Relaxed structures from a DFT study of the asymmetric 73° grain boundary (-1 0 4)/(2 0 1) in D022 Al3Ti

They can include metastable forms and reference structures, such as a clean host or a free molecule. Learned potentials proposed many of the starting structures, and made any amorphous part.

A form of the boundary (210 Al and 70 Ti atoms), relaxed in r2SCAN:
280
Lattice="7.6493 0 -0.0013 0 17.5381 -0.0083 -1.9068 7.9215 33.0998" pbc="T T T"
Al 0 0 0
Al 3.825 0 0
Ti 0 8.769 0
Ti 3.825 8.769 0
Al 1.911 13.164 0.075
Al 5.738 13.164 0.076
Al 0 2.7 0.866
Al 3.825 2.703 0.87
Al 1.913 7.095 0.883
Al 5.737 7.095 0.883
Al 0 11.497 0.973
Al 3.825 11.502 0.976
Ti 1.915 15.868 0.993
Ti 5.734 15.868 0.993
Ti 0 5.437 1.788
Ti 3.824 5.437 1.786
Al 1.913 1.015 1.877
Al 5.736 1.015 1.877
Al 1.92 9.821 1.874
Al 5.73 9.821 1.874
Al 0 14.217 1.959
Al 3.825 14.215 1.962
Al 1.904 3.728 2.653
Al 5.745 3.728 2.653
Al 0 8.152 2.749
Al 3.825 8.145 2.766
Ti 5.74 12.55 2.864
Ti 1.91 12.55 2.864
Al 0 16.896 2.856
Al 3.825 16.903 2.863
Al 1.897 6.46 3.646
Al 5.753 6.459 3.646
Ti 0 2.064 3.681
Ti 3.825 2.074 3.714
Al 0.001 10.851 3.711
Al 3.825 10.867 3.73
Al 1.914 15.237 3.889
Al 5.736 15.237 3.889
Al 3.825 4.821 4.469
Al 0 4.804 4.553
Ti 1.923 9.163 4.639
Ti 5.727 9.164 4.638
Al 0 13.587 4.798
Al 3.825 13.578 4.804
Al 1.885 17.885 4.76
Al 5.765 17.885 4.76
Al 1.846 3.103 5.327
Al 5.803 3.103 5.327
Al 0 7.439 5.476
Al 3.825 7.429 5.484
Al 1.896 11.925 5.637
Al 5.753 11.925 5.637
Ti 3.825 16.24 5.857
Ti 0 16.258 5.87
Al 3.825 18.824 6.326
Al 0 10.16 6.364
Al 3.825 10.238 6.412
Ti 1.954 5.752 6.498
Ti 5.696 5.752 6.499
Al 0 18.877 6.509
Al 3.824 3.941 6.923
Al 1.906 14.659 6.883
Al 5.744 14.658 6.883
Al 2.057 8.392 7.344
Al 5.593 8.392 7.343
Ti 0 12.834 7.603
Ti 3.824 12.841 7.605
Al 1.42 3.241 7.861
Al 6.228 3.238 7.861
Al 0 6.659 7.981
Ti 1.953 17.579 8.249
Ti 5.696 17.579 8.248
Al 1.944 10.932 8.273
Al 5.706 10.932 8.272
Al 3.824 19.575 8.686
Al 0.001 9.162 8.808
Al 3.825 15.446 8.754
Al 0 15.486 8.752
Al 2.199 6.583 9.221
Al 5.449 6.584 9.22
Al 1.914 13.436 9.453
Al 5.735 13.435 9.452
Ti 3.825 4.512 9.581
Ti -0.001 4.647 9.66
Al 3.825 11.298 10.085
Al 0 11.376 10.123
Al 1.789 2.448 10.217
Al 5.858 2.447 10.219
Al -0.001 17.861 10.326
Ti 1.963 9.201 10.532
Ti 5.687 9.2 10.53
Al 3.825 17.703 10.457
Al 1.891 15.85 10.798
Al 5.758 15.849 10.797
Al 0 7.113 10.878
Al 3.825 7.115 11.13
Ti 0 13.808 11.344
Ti 3.825 13.801 11.342
Al 1.935 4.993 11.486
Al 5.713 4.993 11.485
Al 3.824 2.846 11.882
Al 1.927 11.716 11.894
Al 5.723 11.716 11.895
Al 0 2.919 12.01
Ti 1.9 18.32 12.344
Ti 5.748 18.32 12.345
Al -0.001 9.607 12.363
Al 3.825 9.616 12.379
Al -0.001 16.274 12.741
Al 3.826 16.249 12.773
Al 1.872 7.517 12.858
Al 5.777 7.516 12.859
Al 1.911 14.194 13.239
Al 5.738 14.195 13.241
Ti -0.001 5.421 13.31
Ti 3.825 5.413 13.337
Al 0.001 12.111 13.746
Al 1.937 3.315 13.792
Al 5.711 3.314 13.789
Al 3.824 12.12 13.76
Ti 1.911 10.024 14.221
Ti 5.739 10.024 14.222
Al 0 18.737 14.223
Al 3.824 18.742 14.211
Al 0.001 7.937 14.721
Al 3.824 7.931 14.695
Al 1.907 16.677 14.657
Al 5.742 16.677 14.662
Ti 0.001 14.598 15.126
Ti 3.823 14.6 15.13
Al 1.909 5.841 15.172
Al 5.74 5.839 15.174
Al 3.829 3.741 15.634
Al 1.909 12.524 15.613
Al 5.74 12.522 15.611
Al -0.005 21.271 15.606
Al 0 10.439 16.099
Al 3.825 10.435 16.097
Ti 1.913 19.183 16.081
Ti 5.735 19.184 16.081
Al 0.006 17.09 16.538
Al 3.818 17.09 16.532
Al 1.919 8.354 16.571
Al 5.731 8.353 16.565
Ti 0.002 6.26 17.023
Ti 3.824 6.261 17.022
Al 1.912 15.009 17.006
Al 5.737 15.005 17.005
Al -0.003 12.922 17.492
Al 3.828 12.92 17.49
Al 1.908 21.703 17.469
Al 5.742 21.711 17.489
Al -0.003 19.604 17.93
Al 3.828 19.603 17.931
Ti 1.914 10.843 17.974
Ti 5.736 10.846 17.977
Al -0.005 8.766 18.441
Al 3.831 8.767 18.446
Al 1.913 17.513 18.408
Al 5.736 17.507 18.382
Al 1.913 6.701 18.892
Al 5.737 6.707 18.88
Ti -0.002 15.42 18.881
Ti 3.826 15.42 18.882
Al 1.913 13.323 19.343
Al 0.026 22.13 19.314
Al 3.8 22.129 19.312
Al 5.736 13.333 19.358
Ti 1.912 20.031 19.767
Ti 5.738 20.023 19.793
Al -0.001 11.249 19.863
Al 3.826 11.25 19.864
Al -0.04 17.928 20.244
Al 3.866 17.927 20.245
Al 1.912 9.195 20.331
Al 5.738 9.17 20.362
Al 1.912 15.828 20.724
Al 5.738 15.837 20.74
Ti -0.011 7.123 20.758
Ti 3.837 7.123 20.76
Al 5.737 22.525 21.094
Al 0.014 13.727 21.209
Al 3.81 13.728 21.209
Al 1.913 22.598 21.221
Al 0.024 20.451 21.618
Al 3.802 20.451 21.617
Ti 1.913 11.642 21.761
Ti 5.737 11.636 21.76
Al 1.912 18.329 21.973
Al 5.737 18.331 22.225
Al -0.021 9.595 22.306
Al 3.846 9.594 22.306
Al 1.912 7.741 22.646
Ti 0.05 16.244 22.573
Ti 3.775 16.243 22.572
Al 5.738 7.582 22.777
Al -0.121 22.996 22.885
Al 3.948 22.996 22.886
Al 1.912 14.146 23.018
Al 5.737 14.068 22.98
Ti 5.738 20.797 23.444
Ti 1.912 20.931 23.522
Al 0.002 12.008 23.651
Al 3.823 12.008 23.651
Al 0.288 18.86 23.883
Al 3.539 18.861 23.882
Al 1.912 9.998 24.349
Al 5.737 16.281 24.296
Al 1.913 5.869 24.417
Al 5.737 9.958 24.351
Al 0.031 14.511 24.831
Al 3.793 14.511 24.831
Ti 0.041 7.865 24.855
Ti 3.784 7.865 24.855
Al 5.737 18.785 25.122
Al -0.491 22.205 25.242
Al 4.317 22.202 25.242
Ti 1.913 12.603 25.498
Ti 5.737 12.61 25.5
Al 0.144 17.052 25.76
Al 3.68 17.052 25.76
Al -0.007 10.786 26.221
Al 3.831 10.785 26.22
Al 1.913 21.503 26.18
Al 5.737 6.567 26.595
Ti 0.042 19.692 26.605
Ti 3.783 19.692 26.605
Al 1.912 15.206 26.691
Al 5.737 15.284 26.739
Al 1.913 6.62 26.777
Ti 1.912 9.204 27.246
Ti 5.737 9.186 27.233
Al -0.016 13.519 27.466
Al 3.841 13.519 27.466
Al 1.912 18.015 27.619
Al 5.737 18.005 27.627
Al -0.066 22.341 27.777
Al 3.891 22.341 27.776
Al -0.028 7.559 28.343
Al 3.852 7.559 28.343
Al 1.912 11.866 28.3
Al 5.737 11.857 28.305
Ti 0.01 16.28 28.465
Ti 3.814 16.28 28.464
Al 5.737 20.64 28.55
Al 1.912 20.623 28.634
Al 0.001 10.207 29.214
Al 3.824 10.207 29.214
Al 1.912 14.577 29.373
Al 5.736 14.593 29.392
Ti 1.912 23.369 29.389
Ti 5.737 23.38 29.422
Al -0.016 18.984 29.457
Al 3.84 18.984 29.457
Al 1.912 8.54 30.24
Al 5.737 8.547 30.247
Ti -0.003 12.894 30.239
Ti 3.827 12.894 30.239
Al 1.912 17.299 30.337
Al 5.737 17.291 30.354
Al -0.008 21.716 30.451
Al 3.833 21.716 30.45
Al 1.912 11.228 31.141
Al 5.737 11.226 31.144
Al 0.008 15.623 31.229
Al 3.817 15.623 31.229
Al 0.001 24.429 31.227
Al 3.824 24.429 31.227
Ti 1.913 20.007 31.318
Ti 5.737 20.007 31.315
Ti 0.003 9.576 32.11
Ti 3.822 9.576 32.11
Al 1.912 13.942 32.127
Al 5.737 13.947 32.13
Al 0 18.349 32.22
Al 3.824 18.348 32.22
Al 1.912 22.741 32.233
Al 5.737 22.744 32.237
Al -0.001 12.279 33.028
Al 3.826 12.28 33.028

A form of the boundary (210 Al and 70 Ti atoms), relaxed in r2SCAN:
280
Lattice="7.6493 0 -0.0016 0 17.5381 -0.012 -3.8168 2.2439 33.2004" pbc="T T T"
Al 0 0 0
Al 3.825 0 0
Ti 0 8.769 0
Ti 3.825 8.769 0
Al 1.913 4.364 0.208
Al 5.736 4.364 0.209
Al 0 11.49 0.762
Al 3.825 11.49 0.761
Ti 1.911 15.892 0.801
Ti 5.738 15.892 0.801
Al 1.916 7.08 1.047
Al 5.734 7.08 1.047
Al 0 2.703 1.127
Al 3.824 2.703 1.133
Al 0 14.208 1.623
Al 3.825 14.209 1.62
Al 1.914 9.813 1.758
Al 5.738 9.813 1.758
Al 1.914 1.043 1.957
Al 5.735 1.043 1.957
Ti 0 5.401 2.057
Ti 3.825 5.39 2.089
Ti 1.915 12.557 2.589
Ti 5.735 12.557 2.589
Al 0 16.906 2.75
Al 3.825 16.905 2.748
Al 0 8.125 2.846
Al 3.825 8.13 2.843
Al 1.906 3.74 3.064
Al 5.743 3.741 3.065
Al 0.001 10.855 3.49
Al 3.825 10.854 3.491
Al 1.911 15.265 3.528
Al 5.738 15.265 3.528
Al 1.914 6.465 3.908
Al 5.736 6.465 3.908
Ti 3.825 2.046 3.958
Ti 0 2.05 3.972
Al 0 13.598 4.298
Al 3.825 13.599 4.296
Ti 1.91 9.265 4.563
Ti 5.741 9.266 4.562
Al 1.907 17.844 4.689
Al 5.742 17.844 4.689
Al 0 4.814 5.017
Al 3.824 4.801 5.055
Al 1.913 11.876 5.223
Al 5.737 11.876 5.223
Ti 0 16.117 5.487
Ti 3.825 16.143 5.498
Al 0 7.55 5.68
Al 3.826 7.567 5.661
Al 1.884 3.031 5.889
Al 5.765 3.033 5.892
Al 1.913 14.251 6.095
Al 5.736 14.251 6.095
Al 0 10.471 6.298
Al 3.825 10.472 6.296
Al 0 1.07 6.649
Al 3.824 1.077 6.651
Ti 5.715 5.949 6.989
Ti 1.935 5.952 6.988
Al 1.914 8.863 7.139
Al 5.735 8.863 7.139
Al 1.908 16.648 7.301
Al 5.742 16.648 7.301
Ti 3.821 3.647 7.807
Al 0 14.462 7.831
Al 3.825 14.458 7.835
Al 0.003 3.979 7.864
Ti 1.914 12.149 8.043
Ti 5.737 12.15 8.043
Al 1.881 1.649 8.574
Al 5.768 1.651 8.574
Al 0.001 10.054 8.878
Al 3.825 10.059 8.877
Ti 3.825 17.04 9.084
Ti 0 17.065 9.078
Al 3.825 6.022 9.356
Al 1.938 7.929 9.404
Al 5.709 7.929 9.404
Al 0 6.134 9.47
Al 1.913 14.888 9.606
Al 5.737 14.888 9.606
Ti 1.901 4.111 9.968
Ti 5.749 4.111 9.967
Al 0.001 12.684 9.988
Al 3.825 12.684 9.992
Al 0 2.038 10.445
Al 3.824 2.061 10.415
Al 1.912 10.636 10.611
Al 5.738 10.636 10.611
Al 1.907 17.458 10.935
Al 5.742 17.458 10.935
Ti 0 8.582 11.187
Ti 3.824 8.583 11.197
Al 0 15.308 11.433
Al 3.825 15.31 11.429
Al 1.927 6.493 11.564
Al 5.723 6.493 11.564
Al 0 4.472 11.88
Al 3.825 4.476 11.885
Ti 1.911 13.217 11.893
Ti 5.74 13.216 11.892
Al 1.915 2.399 12.354
Al 5.734 2.399 12.353
Al 0.001 11.139 12.431
Al 3.825 11.142 12.433
Ti 0 17.831 12.817
Ti 3.825 17.842 12.795
Al 1.91 9.026 12.966
Al 5.739 9.026 12.966
Al 1.913 15.747 13.294
Al 5.737 15.747 13.294
Al 0 6.92 13.406
Al 3.825 6.922 13.417
Ti 1.909 4.843 13.82
Ti 5.74 4.843 13.82
Al 0 13.651 13.769
Al 3.825 13.654 13.767
Al 0 2.78 14.244
Al 3.825 2.782 14.246
Al 1.911 11.573 14.269
Al 5.739 11.573 14.269
Al 1.917 18.244 14.703
Al 5.733 18.244 14.703
Ti 0 9.461 14.778
Ti 3.825 9.461 14.774
Al 0.001 16.163 15.167
Al 3.825 16.163 15.168
Al 1.91 7.341 15.252
Al 5.74 7.341 15.252
Ti 1.914 14.08 15.634
Ti 5.737 14.08 15.633
Al 0 5.256 15.7
Al 3.825 5.255 15.699
Al 1.913 3.183 16.148
Al 5.737 3.183 16.148
Al 0.001 11.995 16.111
Al 3.825 11.996 16.108
Al 1.913 9.88 16.601
Al 5.737 9.88 16.599
Ti 0.001 18.648 16.596
Ti 3.825 18.65 16.593
Al 0.001 7.763 17.093
Al 3.825 7.764 17.09
Al -1.911 16.577 17.053
Al 1.912 16.577 17.053
Al 0.001 14.504 17.502
Al 3.826 14.504 17.501
Ti -1.911 5.679 17.568
Ti 1.912 5.68 17.568
Al -1.915 12.418 17.949
Al 1.915 12.418 17.95
Al 0 3.597 18.033
Al 3.825 3.597 18.034
Ti 0.001 10.298 18.427
Ti 3.826 10.299 18.423
Al -1.907 1.516 18.498
Al 1.909 1.516 18.498
Al -1.913 8.186 18.932
Al 1.914 8.186 18.932
Al 0 16.977 18.955
Al 3.825 16.979 18.957
Al 0.001 6.106 19.434
Al 3.825 6.108 19.432
Ti -1.915 14.916 19.381
Ti 1.916 14.916 19.381
Al 0.001 12.837 19.784
Al 3.826 12.839 19.795
Al -1.911 4.012 19.907
Al 1.912 4.012 19.907
Al -1.913 10.733 20.235
Al 1.915 10.733 20.235
Ti 0 1.918 20.406
Ti 3.825 1.928 20.384
Al 0.001 8.617 20.768
Al 3.825 8.621 20.77
Al -1.908 17.36 20.848
Al 1.91 17.361 20.847
Ti -1.914 6.543 21.309
Ti 1.915 6.543 21.309
Al 0 15.283 21.316
Al 3.826 15.287 21.321
Al -1.898 13.266 21.637
Al 1.899 13.266 21.638
Al 0.001 4.45 21.772
Al 3.825 4.451 21.768
Ti 0.001 11.176 22.005
Ti 3.826 11.178 22.014
Al -1.917 2.301 22.267
Al 1.918 2.301 22.266
Al -1.912 9.123 22.59
Al 1.913 9.123 22.59
Al 0.001 17.698 22.786
Al 3.825 17.721 22.756
Al 0 7.075 23.209
Al 3.825 7.075 23.213
Ti -1.923 15.648 23.235
Ti 1.924 15.648 23.233
Al -1.911 4.871 23.595
Al 1.913 4.871 23.595
Al 3.826 13.626 23.732
Al -1.884 11.83 23.797
Al 1.887 11.831 23.797
Al 0.001 13.737 23.845
Ti 0.001 2.719 24.117
Ti 3.825 2.695 24.123
Al 0 9.7 24.324
Al 3.825 9.705 24.324
Al -1.942 18.109 24.627
Al 1.945 18.11 24.627
Ti -1.912 7.61 25.158
Ti 1.912 7.61 25.158
Al 3.822 15.781 25.337
Al 0.001 5.301 25.366
Al 3.825 5.297 25.37
Ti 0.005 16.113 25.394
Al -1.916 3.111 25.9
Al 1.918 3.111 25.9
Al -1.909 10.897 26.062
Al 1.911 10.896 26.063
Ti -1.89 13.81 26.213
Ti 1.891 13.808 26.213
Al 0.001 18.683 26.55
Al 3.826 18.689 26.553
Al 0.001 9.287 26.905
Al 3.826 9.288 26.903
Al -1.911 5.509 27.106
Al 1.912 5.509 27.106
Al -1.939 16.727 27.309
Al 1.942 16.729 27.312
Al 0 12.192 27.54
Al 3.826 12.209 27.521
Ti 0.001 3.616 27.704
Ti 3.825 3.642 27.714
Al -1.911 7.883 27.978
Al 1.913 7.883 27.978
Al 0.002 14.959 28.146
Al 3.826 14.945 28.184
Al -1.917 19.453 28.5
Al 1.919 19.453 28.5
Ti -1.915 10.494 28.639
Ti 1.916 10.494 28.639
Al 0 6.16 28.905
Al 3.825 6.162 28.903
Ti 0.001 17.714 29.243
Ti 3.826 17.709 29.229
Al -1.911 13.294 29.293
Al 1.911 13.294 29.293
Al -1.912 4.494 29.673
Al 1.914 4.495 29.673
Al 0 8.905 29.71
Al 3.825 8.905 29.712
Al -1.918 16.019 30.136
Al 1.92 16.019 30.137
Al 0.001 11.629 30.358
Al 3.825 11.634 30.355
Al 0.001 2.854 30.453
Al 3.825 2.853 30.451
Ti -1.909 7.202 30.612
Ti 1.91 7.202 30.612
Ti 0.001 14.369 31.112
Ti 3.825 14.359 31.144
Al -1.91 18.716 31.244
Al 1.912 18.716 31.244
Al -1.912 9.946 31.443
Al 1.911 9.946 31.443
Al 0 5.551 31.581
Al 3.825 5.551 31.579
Al 0.001 17.056 32.068
Al 3.826 17.056 32.074
Al -1.909 12.679 32.154
Al 1.91 12.679 32.154
Ti -1.912 3.867 32.4
Ti 1.914 3.867 32.4
Al 0.001 8.269 32.44
Al 3.825 8.27 32.44
Al -1.91 15.395 32.993
Al 1.913 15.395 32.993

A form of the boundary (204 Al and 68 Ti atoms), relaxed in r2SCAN:
272
Lattice="7.6493 0 -0.0016 0 17.5381 -0.0042 0.0057 3.344 32.1253" pbc="T T T"
Ti 5.737 0 0.007
Al 1.912 8.769 -0.003
Al 5.73 8.761 0.003
Ti 1.906 17.53 -0.006
Al 0 4.409 0.091
Al 3.825 4.409 0.091
Al 1.912 11.458 0.856
Al 5.737 11.461 0.859
Al 0 15.853 0.866
Al 3.825 15.853 0.866
Al 1.912 2.74 0.981
Al 5.737 2.742 0.981
Ti 0.001 7.104 1.009
Ti 3.823 7.104 1.009
Ti 1.912 14.19 1.767
Ti 5.736 14.191 1.77
Al 3.829 1.051 1.866
Al 7.645 1.052 1.866
Al 3.829 9.776 1.886
Al 7.646 9.776 1.886
Al 1.912 5.458 1.983
Al 5.737 5.461 1.984
Al 0.002 12.476 2.638
Al 3.822 12.476 2.638
Al 1.912 16.915 2.718
Al 5.736 16.909 2.741
Ti 3.826 3.787 2.878
Ti 7.647 3.787 2.878
Al 1.912 8.141 2.888
Al 5.737 8.147 2.892
Al 0.007 15.203 3.607
Al 3.818 15.203 3.607
Al 1.912 2.087 3.705
Al 5.737 2.087 3.711
Ti 1.912 10.823 3.682
Ti 5.736 10.832 3.747
Al 3.824 6.484 3.923
Al 7.648 6.484 3.921
Al 1.911 13.538 4.521
Al 5.736 13.565 4.455
Ti 0.003 17.92 4.603
Ti 3.82 17.92 4.602
Al 1.912 4.812 4.817
Al 5.736 4.811 4.815
Al 3.825 9.143 4.845
Al 7.647 9.143 4.845
Al 0.059 11.865 5.318
Al 3.763 11.865 5.318
Al 1.912 16.126 5.358
Al 5.736 16.187 5.442
Al 3.824 3.14 5.639
Al 7.648 3.14 5.639
Ti 1.911 7.502 5.932
Ti 5.736 7.524 5.941
Al 1.912 1.403 6.365
Al 5.736 1.402 6.384
Al 1.911 10.132 6.516
Ti 3.866 14.497 6.458
Ti 7.605 14.496 6.459
Al 5.735 10.115 6.638
Al 3.825 5.872 6.889
Al 7.647 5.872 6.89
Al 5.736 12.683 6.902
Al 3.824 17.116 7.182
Al 7.648 17.116 7.183
Ti 1.911 4.033 7.606
Ti 5.736 4.033 7.605
Al 0.476 11.979 7.826
Al 3.348 11.977 7.827
Al 1.912 15.359 7.918
Ti 0.029 8.728 8.182
Ti 3.798 8.728 8.184
Al 3.835 2.142 8.294
Al 7.638 2.142 8.294
Al 1.911 6.665 8.77
Al 5.736 6.667 8.769
Al 5.736 17.67 8.86
Al 1.912 17.853 8.868
Al 4.083 15.356 9.205
Al 7.39 15.356 9.206
Al 3.825 4.659 9.45
Al 7.648 4.659 9.45
Ti 5.738 13.261 9.54
Ti 1.913 13.4 9.622
Al 5.736 2.541 10.114
Al 1.912 2.588 10.138
Al 3.857 11.195 10.13
Al 7.618 11.195 10.13
Al 5.737 9.125 10.26
Al 1.912 9.156 10.258
Ti 3.841 17.981 10.619
Ti 7.632 17.982 10.619
Al 0.006 7.111 10.748
Al 3.817 7.111 10.748
Al 1.912 15.862 10.889
Al 5.737 15.883 11.127
Ti 1.912 5.045 11.333
Ti 5.736 5.04 11.329
Al 3.844 13.733 11.463
Al 7.63 13.733 11.463
Al 3.834 2.961 11.903
Al 7.639 2.961 11.903
Al 1.912 11.664 11.87
Al 5.737 11.657 11.887
Ti 3.823 9.567 12.272
Ti 7.65 9.567 12.27
Al 1.912 18.373 12.411
Al 5.736 18.395 12.43
Al 1.912 7.532 12.682
Al 5.736 7.528 12.683
Al 0.039 16.265 12.876
Al 3.785 16.264 12.876
Al 3.825 5.466 13.197
Al 7.648 5.466 13.198
Ti 1.912 14.18 13.305
Ti 5.736 14.177 13.328
Al 1.912 3.365 13.729
Al 5.737 3.373 13.743
Al 0.005 12.088 13.766
Al 3.819 12.088 13.766
Al 1.912 10 14.168
Al 5.737 9.995 14.169
Ti 0.005 18.797 14.235
Ti 3.819 18.796 14.235
Al 3.823 7.946 14.603
Al 7.65 7.945 14.602
Al 1.912 16.684 14.73
Al 5.737 16.679 14.7
Ti 1.912 5.864 15.075
Ti 5.736 5.867 15.075
Al 0.003 14.589 15.185
Al 3.82 14.588 15.186
Al 0.008 3.782 15.567
Al 3.815 3.782 15.567
Al 1.911 12.51 15.634
Al 5.736 12.509 15.633
Al 1.912 1.673 16.065
Ti 3.824 10.437 16.063
Ti 7.649 10.437 16.061
Al 5.736 19.202 16.061
Al 1.912 8.365 16.493
Al 5.737 8.364 16.492
Al 3.833 17.092 16.559
Al 7.64 17.092 16.559
Al 3.828 6.286 16.941
Al 7.645 6.285 16.941
Ti 1.912 15.007 17.051
Ti 5.737 15.011 17.051
Al 1.912 4.196 17.426
Al 5.736 4.19 17.397
Al 3.825 12.929 17.523
Al 7.648 12.929 17.523
Ti 3.829 2.078 17.891
Ti 7.644 2.078 17.891
Al 1.911 10.879 17.957
Al 5.736 10.874 17.958
Al 3.829 8.786 18.36
Al 7.644 8.786 18.36
Al 1.912 17.501 18.383
Al 5.736 17.51 18.397
Ti 1.912 6.698 18.798
Ti 5.737 6.694 18.821
Al 3.824 15.409 18.929
Al 7.65 15.409 18.927
Al 3.863 4.61 19.25
Al 7.609 4.61 19.25
Al 1.912 13.346 19.443
Al 5.737 13.342 19.444
Al 1.912 2.48 19.696
Al 5.736 2.502 19.715
Ti 3.825 11.307 19.854
Ti 7.647 11.307 19.854
Al 1.911 9.218 20.239
Al 0.01 17.914 20.223
Al 3.814 17.914 20.223
Al 5.736 9.211 20.256
Al 0.018 7.141 20.664
Al 3.804 7.142 20.663
Ti 1.912 15.835 20.797
Ti 5.737 15.83 20.793
Al 1.912 4.991 21
Al 5.736 5.013 21.237
Al 3.831 13.763 21.378
Al 7.642 13.764 21.378
Ti 0.016 2.893 21.507
Ti 3.808 2.893 21.507
Al 1.911 11.75 21.866
Al 5.736 11.718 21.868
Al 0.03 9.679 21.996
Al 3.792 9.679 21.996
Al 1.912 18.334 22.012
Al 5.737 18.287 21.988
Ti 5.735 7.474 22.504
Ti 1.911 7.613 22.586
Al 3.823 16.215 22.676
Al 7.649 16.215 22.674
Al 0.258 5.519 22.921
Al 3.565 5.519 22.921
Al 5.737 3.022 23.258
Al 1.912 3.205 23.266
Al 1.913 14.207 23.357
Al 5.737 14.209 23.356
Al 0.01 18.733 23.832
Al 3.813 18.732 23.832
Ti 3.85 12.146 23.942
Ti 7.62 12.147 23.944
Al 5.737 5.516 24.208
Al 4.3 8.898 24.3
Al 7.172 8.895 24.3
Ti 1.912 16.842 24.521
Ti 5.737 16.841 24.521
Al 3.824 3.759 24.944
Al 7.65 3.759 24.942
Al 1.912 8.192 25.224
Al 3.823 15.002 25.237
Al 7.65 15.002 25.235
Al 1.914 10.759 25.488
Al 5.737 10.742 25.61
Ti 0.044 6.378 25.668
Ti 3.782 6.378 25.668
Al 1.912 19.472 25.742
Al 5.737 19.472 25.761
Ti 1.913 13.35 26.185
Ti 5.738 13.372 26.195
Al 3.824 17.734 26.487
Al 7.65 17.734 26.486
Al 1.912 4.688 26.684
Al 5.737 4.749 26.769
Al 3.885 9.009 26.808
Al 7.589 9.01 26.808
Al 3.823 11.732 27.281
Al 7.65 11.732 27.279
Al 1.912 16.063 27.311
Al 5.737 16.063 27.309
Ti 3.829 2.954 27.524
Ti 7.645 2.954 27.524
Al 5.737 7.337 27.605
Al 1.912 7.309 27.671
Al 3.824 14.39 28.204
Al 7.649 14.391 28.204
Ti 1.912 10.042 28.379
Ti 5.737 10.051 28.444
Al 1.912 18.787 28.415
Al 5.736 18.787 28.421
Al 3.831 5.671 28.519
Al 7.642 5.672 28.519
Al 1.911 12.727 29.234
Al 5.736 12.733 29.238
Ti 3.822 17.087 29.248
Ti 7.65 17.088 29.247
Al 1.912 3.965 29.385
Al 5.736 3.96 29.408
Al 3.826 8.398 29.488
Al 7.647 8.398 29.488
Al 1.912 15.413 30.142
Al 5.737 15.416 30.143
Al 3.82 11.099 30.24
Al 7.652 11.099 30.238
Al 3.82 19.823 30.261
Al 7.653 19.823 30.259
Ti 1.912 6.683 30.356
Ti 5.736 6.684 30.359
Ti 3.825 13.77 31.117
Ti 7.647 13.77 31.117
Al 1.912 18.133 31.145
Al 5.736 18.135 31.146
Al 3.823 5.022 31.26
Al 7.648 5.022 31.26
Al 1.912 9.414 31.267
Al 5.736 9.416 31.27
Al 3.823 16.466 32.035
Al 7.648 16.466 32.035
